Relaxed structures: Aem2 Ta3S2(010) on P-6m2 WC(10-11)

1 cell of Ta3S2(010) on 4 of WC(10-11), with [001] along [1-210]; the film is strained by +3.4% and +1.4% in the plane and −1.2% along its normal. The learned potential PET-MAD placed the film on the substrate, for up to three pairs of terminations. DFT then relaxed up to 6 Å on each side of the interface, with the rest of the substrate held and the rest of the film rigid, and the same atoms of each slab alone.

The interface (28 C, 16 S, 24 Ta and 28 W atoms), relaxed in r2SCAN+rVV10:
96
Lattice="-5.8098 0 0 0 -7.5774 0 0 0 43.2" pbc="T T F"
C -2.908 -4.632 7.21
C -0.003 -4.632 7.21
C -4.36 -0.844 7.21
C -1.455 -0.844 7.21
W -4.355 -6.181 7.497
W -1.45 -6.181 7.497
W -5.808 -2.392 7.497
W -2.903 -2.392 7.497
C -2.905 -6.72 9.053
C -0.001 -6.72 9.053
C -4.358 -2.931 9.053
C -1.453 -2.931 9.053
W -2.906 -4.554 9.345
W -0.001 -4.554 9.345
W -4.358 -0.765 9.345
W -1.453 -0.765 9.345
C -4.359 -5.065 10.948
C -1.454 -5.065 10.948
C -2.906 -1.276 10.948
C -0.001 -1.276 10.948
W -2.905 -6.676 11.252
W 0 -6.676 11.252
W -4.357 -2.887 11.252
W -1.452 -2.887 11.252
C -4.357 -7.184 12.831
C -1.453 -7.184 12.831
C -2.905 -3.395 12.831
C 0 -3.395 12.831
W -4.357 -5.011 13.145
W -1.453 -5.011 13.145
W -2.905 -1.223 13.145
W 0 -1.223 13.145
C -5.808 -5.521 14.713
C -2.904 -5.521 14.719
C -4.355 -1.725 14.716
C -1.452 -1.726 14.714
W -4.354 -7.131 15.026
W -1.452 -7.131 15.024
W -5.807 -3.347 15.012
W -2.903 -3.348 15.016
C -4.345 -3.853 16.602
C -1.452 -3.852 16.576
C -2.903 -0.037 16.634
C 0.001 -0.041 16.606
W -5.809 -5.461 16.909
W -2.904 -5.466 16.931
W -4.348 -1.685 16.903
W -1.462 -1.685 16.899
C -5.802 -2.212 18.304
C -2.903 -2.159 18.443
C -4.362 -5.978 18.485
C -1.444 -5.976 18.47
W -0.003 -7.576 18.724
W -1.408 -3.781 18.727
W -2.892 -7.574 18.776
W -4.39 -3.788 18.757
S -2.849 -4.093 20.644
S -5.747 -1.37 20.71
S -2.804 -7.253 21.644
Ta -0.609 -3.512 21.694
Ta -3.62 -2.017 21.746
S -5.734 -5.876 21.817
Ta -3.614 -4.97 22.756
Ta -0.706 -0.572 22.794
Ta -0.55 -5.345 24.131
Ta -2.105 -2.81 24.139
Ta -5.013 -2.726 24.143
Ta -3.462 -0.172 24.092
Ta -3.599 -4.887 25.552
Ta -0.695 -0.626 25.553
S -2.83 -7.194 26.412
S -5.73 -5.897 26.413
Ta -0.666 -3.542 26.559
Ta -3.575 -1.972 26.561
S -2.799 -4.049 27.698
S -5.71 -1.461 27.698
S -5.711 -4.048 29.086
S -2.809 -1.461 29.084
Ta -3.579 -3.543 30.226
Ta -0.681 -1.97 30.225
S -5.736 -7.196 30.371
S -2.83 -5.895 30.371
Ta -0.698 -4.889 31.232
Ta -3.6 -0.625 31.232
Ta -4.983 -2.788 32.603
Ta -2.078 -2.726 32.603
Ta -3.469 -5.348 32.652
Ta -0.562 -0.166 32.651
Ta -0.657 -4.878 34.06
Ta -3.562 -0.633 34.061
Ta -3.547 -3.499 34.946
Ta -0.647 -2.014 34.948
S -5.705 -7.25 34.964
S -2.796 -5.844 34.962
S -5.6 -3.916 36.216
S -2.697 -1.596 36.22

The strained slab of Aem2 Ta3S2(010) alone (16 S and 24 Ta atoms), relaxed in r2SCAN+rVV10:
40
Lattice="-5.8098 0 0 0 -7.5774 0 0 0 28.8" pbc="T T F"
S -2.64 -4.155 6.515
S -5.545 -1.838 6.515
S -2.73 -7.464 7.817
S -5.635 -6.105 7.817
Ta -0.552 -3.751 7.79
Ta -3.457 -2.241 7.79
Ta -3.493 -5.087 8.691
Ta -0.589 -0.906 8.691
Ta -0.466 -5.564 10.135
Ta -3.373 -0.428 10.134
Ta -4.943 -2.955 10.17
Ta -2.038 -3.037 10.17
Ta -3.516 -5.126 11.561
Ta -0.613 -0.865 11.562
S -2.748 -7.433 12.42
S -5.648 -6.136 12.422
Ta -0.583 -3.782 12.567
Ta -3.492 -2.211 12.57
S -2.716 -4.288 13.707
S -5.627 -1.7 13.706
S -5.628 -4.287 15.095
S -2.727 -1.701 15.093
Ta -3.497 -3.782 16.234
Ta -0.598 -2.21 16.234
S -5.653 -7.436 16.38
S -2.747 -6.134 16.38
Ta -0.615 -5.128 17.241
Ta -3.517 -0.864 17.24
Ta -4.9 -3.028 18.612
Ta -1.995 -2.965 18.612
Ta -3.386 -5.587 18.661
Ta -0.479 -0.406 18.66
Ta -0.574 -5.118 20.069
Ta -3.48 -0.873 20.07
S -5.622 -7.489 20.973
S -2.713 -6.084 20.971
Ta -3.465 -3.739 20.954
Ta -0.565 -2.254 20.957
S -5.517 -4.155 22.225
S -2.614 -1.836 22.229
